Relaxed structures: Im-3m Na(110) on Im-3m W(110)

9 cells of Na(110) on 16 of W(110), with [1-11] along [1-1-1]; the film is strained by +0.7% and +0.7% in the plane and −0.3% along its normal. The learned potential PET-MAD placed the film on the substrate, for up to three pairs of terminations. DFT then relaxed up to 6 Å on each side of the interface, with the rest of the substrate held and the rest of the film rigid, and the same atoms of each slab alone.

The interface (Na36W96), relaxed in r2SCAN+rVV10:
132
Lattice="10.9426 0 0 -3.6475 10.3168 0 0 0 35.84" pbc="T T F"
W 0.913 1.292 6.535
W 3.648 1.292 6.535
W 6.384 1.292 6.535
W 9.12 1.292 6.535
W 0.001 3.872 6.535
W 2.737 3.872 6.535
W 5.472 3.872 6.535
W 8.208 3.872 6.535
W -0.911 6.451 6.535
W 1.825 6.451 6.535
W 4.56 6.451 6.535
W 7.296 6.451 6.535
W -1.823 9.03 6.535
W 0.913 9.03 6.535
W 3.648 9.03 6.535
W 6.384 9.03 6.535
W 0.001 0.001 8.686
W 2.737 0.001 8.686
W 5.472 0.001 8.686
W 8.208 0.001 8.686
W -0.911 2.58 8.686
W 1.825 2.58 8.686
W 4.561 2.58 8.686
W 7.296 2.58 8.686
W -1.822 5.16 8.686
W 0.913 5.16 8.686
W 3.649 5.16 8.686
W 6.384 5.16 8.686
W -2.734 7.739 8.686
W 0.001 7.739 8.686
W 2.737 7.739 8.686
W 5.473 7.739 8.686
W 0.912 1.29 10.914
W 3.647 1.29 10.914
W 6.383 1.29 10.914
W 9.119 1.29 10.914
W 0 3.869 10.914
W 2.736 3.869 10.914
W 5.471 3.869 10.914
W 8.207 3.869 10.914
W -0.912 6.448 10.914
W 1.824 6.448 10.914
W 4.559 6.448 10.914
W 7.295 6.448 10.914
W -1.824 9.027 10.914
W 0.912 9.027 10.914
W 3.647 9.027 10.914
W 6.383 9.027 10.914
W 8.206 -0.001 13.148
W -0.912 2.579 13.141
W 1.823 2.577 13.141
W 4.558 2.576 13.142
W 7.295 2.578 13.142
W -1.824 5.162 13.143
W 0.912 5.163 13.142
W 3.648 5.161 13.142
W 6.383 5.16 13.143
W -2.736 7.739 13.149
W 0 7.74 13.15
W 2.735 7.741 13.148
W 5.471 7.74 13.147
W -0.912 10.314 13.148
W 1.824 10.315 13.149
W 7.294 10.314 13.146
W 0.913 1.284 15.383
W 3.649 1.285 15.388
W 6.383 1.29 15.39
W 9.119 1.289 15.384
W -0.002 3.876 15.375
W 2.735 3.869 15.372
W 5.472 3.865 15.377
W 8.206 3.871 15.379
W 7.293 6.449 15.39
W -0.913 6.45 15.393
W 1.821 6.454 15.39
W 4.557 6.454 15.387
W -1.824 9.027 15.402
W 0.912 9.028 15.403
W 3.647 9.027 15.401
W 6.383 9.027 15.398
W -0.897 2.604 17.536
W 1.822 2.585 17.531
W 3.642 5.145 17.534
W 6.365 5.133 17.549
W 0 0.012 17.592
W 2.739 0.008 17.606
W 5.482 0.02 17.586
W 8.215 0.023 17.577
W 4.553 2.579 17.572
W 7.307 2.593 17.573
W 9.108 5.149 17.581
W 0.916 5.159 17.567
W -0.007 7.728 17.593
W 2.735 7.736 17.609
W 5.47 7.727 17.594
W 8.2 7.722 17.584
Na 9.459 2.025 20.423
Na 5.929 2.16 20.421
Na -0.297 5.689 20.423
Na 7.139 5.845 20.405
Na 4.577 9.036 20.435
Na 0.991 9.064 20.387
Na -2.537 9.164 20.417
Na 2.326 2.213 20.461
Na 3.414 5.758 20.463
Na 1.036 3.971 23.447
Na 4.692 3.973 23.442
Na 8.332 3.965 23.422
Na -0.151 0.524 23.471
Na 3.499 0.522 23.465
Na 7.137 0.516 23.477
Na -1.403 7.413 23.475
Na 2.236 7.413 23.475
Na 5.893 7.42 23.472
Na 2.262 2.253 26.416
Na 5.91 2.253 26.416
Na 9.557 2.253 26.416
Na -0.17 5.692 26.416
Na 3.478 5.692 26.416
Na 7.126 5.692 26.416
Na -2.601 9.131 26.416
Na 1.046 9.131 26.416
Na 4.694 9.131 26.416
Na -0.169 0.538 29.361
Na 3.478 0.538 29.361
Na 7.126 0.538 29.361
Na 1.047 3.977 29.361
Na 4.694 3.977 29.361
Na 8.342 3.977 29.361
Na -1.385 7.415 29.361
Na 2.262 7.415 29.361
Na 5.91 7.415 29.361

The strained slab of Im-3m Na(110) alone (Na36), relaxed in r2SCAN+rVV10:
36
Lattice="10.9426 0 0 -3.6475 10.3168 0 0 0 22.4" pbc="T T F"
Na 2.262 2.215 6.797
Na 5.916 2.205 6.802
Na 9.556 2.216 6.818
Na -0.18 5.67 6.805
Na 3.476 5.665 6.823
Na 7.106 5.654 6.818
Na -2.645 9.093 6.807
Na 4.667 9.09 6.803
Na 1 9.106 6.878
Na -0.144 0.514 9.724
Na 7.17 0.535 9.726
Na 3.499 0.55 9.718
Na 1.051 3.976 9.704
Na 4.706 3.973 9.725
Na 8.365 3.983 9.704
Na -1.387 7.417 9.713
Na 2.264 7.415 9.725
Na 5.914 7.402 9.72
Na 2.262 2.258 12.657
Na 5.909 2.258 12.657
Na 9.557 2.258 12.657
Na -0.17 5.697 12.657
Na 3.478 5.697 12.657
Na 7.125 5.697 12.657
Na -2.601 9.136 12.657
Na 1.046 9.136 12.657
Na 4.694 9.136 12.657
Na -0.17 0.543 15.603
Na 3.478 0.543 15.603
Na 7.125 0.543 15.603
Na 1.046 3.982 15.603
Na 4.694 3.982 15.603
Na 8.341 3.982 15.603
Na -1.385 7.42 15.603
Na 2.262 7.42 15.603
Na 5.91 7.42 15.603
